Relaxed surfaces of Ni3SbIn2 (P6/mmm)

Miller indices refer to the conventional cell with roughly a = 5.2 Å, c = 4.5 Å. A slab's termination, or an adsorbate's site, needn't be the most stable one. Unless it was free, the lattice is the bulk crystal's, which may come from another functional.

A (0001) slab (4 In, 6 Ni and 2 Sb atoms), relaxed in RPBE with the first 6 atoms held:
12
Lattice="5.2879 0 0 -2.6439 4.5794 0 0 0 21.0916" pbc="T T F"
In 2.644 1.526 5.802
In 0 3.053 5.802
Sb 0 0 8.171
Ni 2.644 0 8.171
Ni -1.322 2.29 8.171
Ni 1.322 2.29 8.171
In 2.644 1.526 10.426
In 0 3.053 10.426
Ni 2.644 0 12.589
Ni -1.322 2.29 12.589
Ni 1.322 2.29 12.589
Sb 0 0 13.074

A (0001) slab (4 In, 6 Ni and 2 Sb atoms), relaxed in RPBE with the first 6 atoms held:
12
Lattice="5.2879 0 0 -2.6439 4.5794 0 0 0 21.0916" pbc="T T F"
Sb 0 0 5.52
Ni 2.644 0 6.005
Ni -1.322 2.29 6.005
Ni 1.322 2.29 6.005
In 2.644 1.526 8.171
In 0 3.053 8.171
Ni 2.644 0 10.4
Ni -1.322 2.29 10.4
Ni 1.322 2.29 10.4
Sb 0 0 10.664
In 2.644 1.526 12.814
In 0 3.053 12.814

A (0001) slab with H added as an adsorbate (1 H, 12 In, 18 Ni and 6 Sb atoms), relaxed in RPBE with the first 18 atoms held:
37
Lattice="0 9.1588 0 -7.9318 4.5794 0 0 0 21.0916" pbc="T T F"
In -2.644 1.526 5.802
In -5.288 3.053 5.802
In 0 3.053 5.802
In -5.288 6.106 5.802
In 0 6.106 5.802
In -2.644 7.632 5.802
Sb 0 0 8.171
Ni -3.966 2.29 8.171
Ni -1.322 2.29 8.171
Ni -5.288 4.579 8.171
Sb -2.644 4.579 8.171
Ni 0 4.579 8.171
Ni -6.61 6.869 8.171
Ni -3.966 6.869 8.171
Ni -1.322 6.869 8.171
Sb -5.288 9.159 8.171
Ni -2.644 9.159 8.171
Ni -6.61 11.449 8.171
In -2.644 1.526 10.428
In -5.271 3.043 10.428
In -0.017 3.043 10.428
In -5.288 6.106 10.42
In 0 6.106 10.42
In -2.644 7.652 10.428
Ni -3.964 2.288 12.648
Ni -1.324 2.288 12.648
Ni -5.252 4.571 12.575
Ni -0.035 4.571 12.575
Ni -6.635 6.842 12.575
Ni -3.977 6.904 12.575
Ni -1.311 6.904 12.575
Ni -2.644 9.161 12.648
Ni -6.585 11.422 12.575
Sb -7.868 4.543 13.084
Sb -2.644 4.653 13.084
Sb -5.352 9.122 13.084
H -2.644 1.526 13.39

A (0001) slab with Cl added as an adsorbate (1 Cl, 12 In, 18 Ni and 6 Sb atoms), relaxed in RPBE with the first 18 atoms held:
37
Lattice="0 9.1588 0 -7.9318 4.5794 0 0 0 21.0916" pbc="T T F"
Sb 0 0 5.52
Sb -2.644 4.579 5.52
Sb -5.288 9.159 5.52
Ni -3.966 2.29 6.005
Ni -1.322 2.29 6.005
Ni -5.288 4.579 6.005
Ni 0 4.579 6.005
Ni -6.61 6.869 6.005
Ni -3.966 6.869 6.005
Ni -1.322 6.869 6.005
Ni -2.644 9.159 6.005
Ni -6.61 11.449 6.005
In -2.644 1.526 8.171
In -5.288 3.053 8.171
In 0 3.053 8.171
In -5.288 6.106 8.171
In 0 6.106 8.171
In -2.644 7.632 8.171
Ni -3.948 2.321 10.394
Ni -1.287 2.255 10.4
Ni -5.336 4.593 10.4
Ni -1.34 6.838 10.394
Ni -4.001 6.904 10.4
Ni -7.884 9.145 10.4
Ni -2.644 9.159 10.382
Ni -6.61 11.449 10.382
Sb -2.644 4.579 10.478
Ni -6.61 6.869 10.486
Sb -0.012 9.138 10.657
Sb -5.276 9.18 10.657
In -0.263 3.205 12.804
In -5.025 5.954 12.804
In 0.001 6.168 12.81
In -2.591 7.664 12.81
In -2.697 10.654 12.81
In -5.288 12.15 12.81
Cl -6.61 6.869 14.731

A (0001) slab with Cl added as an adsorbate (1 Cl, 12 In, 18 Ni and 6 Sb atoms), relaxed in RPBE with the first 18 atoms held:
37
Lattice="0 9.1588 0 -7.9318 4.5794 0 0 0 21.0916" pbc="T T F"
In -2.644 1.526 5.802
In -5.288 3.053 5.802
In 0 3.053 5.802
In -5.288 6.106 5.802
In 0 6.106 5.802
In -2.644 7.632 5.802
Sb 0 0 8.171
Ni -3.966 2.29 8.171
Ni -1.322 2.29 8.171
Ni -5.288 4.579 8.171
Sb -2.644 4.579 8.171
Ni 0 4.579 8.171
Ni -6.61 6.869 8.171
Ni -3.966 6.869 8.171
Ni -1.322 6.869 8.171
Sb -5.288 9.159 8.171
Ni -2.644 9.159 8.171
Ni -6.61 11.449 8.171
In -2.675 1.544 10.435
In 0 3.053 10.396
In -5.288 6.07 10.435
In -2.644 7.632 10.396
In -7.901 10.703 10.435
In -5.288 3.053 10.468
Ni -1.343 2.357 12.559
Ni -6.657 6.817 12.559
Ni -3.918 6.817 12.559
Ni -1.301 6.936 12.559
Ni -7.863 9.144 12.559
Ni -2.713 9.144 12.559
Ni -3.944 2.277 12.679
Ni -5.288 4.604 12.679
Ni -6.631 11.436 12.679
Sb -0.146 0.085 13.063
Sb -2.498 4.664 13.063
Sb -5.288 8.99 13.063
Cl -5.288 3.053 14.46

A (0001) slab with Cl added as an adsorbate (1 Cl, 12 In, 18 Ni and 6 Sb atoms), relaxed in RPBE with the first 18 atoms held:
37
Lattice="0 9.1588 0 -7.9318 4.5794 0 0 0 21.0916" pbc="T T F"
Sb 0 0 5.52
Sb -2.644 4.579 5.52
Sb -5.288 9.159 5.52
Ni -3.966 2.29 6.005
Ni -1.322 2.29 6.005
Ni -5.288 4.579 6.005
Ni 0 4.579 6.005
Ni -6.61 6.869 6.005
Ni -3.966 6.869 6.005
Ni -1.322 6.869 6.005
Ni -2.644 9.159 6.005
Ni -6.61 11.449 6.005
In -2.644 1.526 8.171
In -5.288 3.053 8.171
In 0 3.053 8.171
In -5.288 6.106 8.171
In 0 6.106 8.171
In -2.644 7.632 8.171
Ni -3.957 2.345 10.359
Ni -5.314 4.581 10.383
Ni 0 4.584 10.384
Ni -3.975 6.924 10.359
Ni -1.327 6.871 10.408
Ni -2.618 9.161 10.383
Ni -6.604 11.45 10.408
Ni -1.331 2.289 10.486
Ni -6.601 6.868 10.486
Sb -2.673 4.624 10.641
Sb -5.259 9.203 10.641
Sb 0 9.156 10.61
In 0 3.183 12.723
In -5.126 6.043 12.782
In 0 6.159 12.836
In -2.805 10.622 12.782
In -2.607 7.645 12.855
In -5.325 12.225 12.855
Cl 0 1.892 14.868
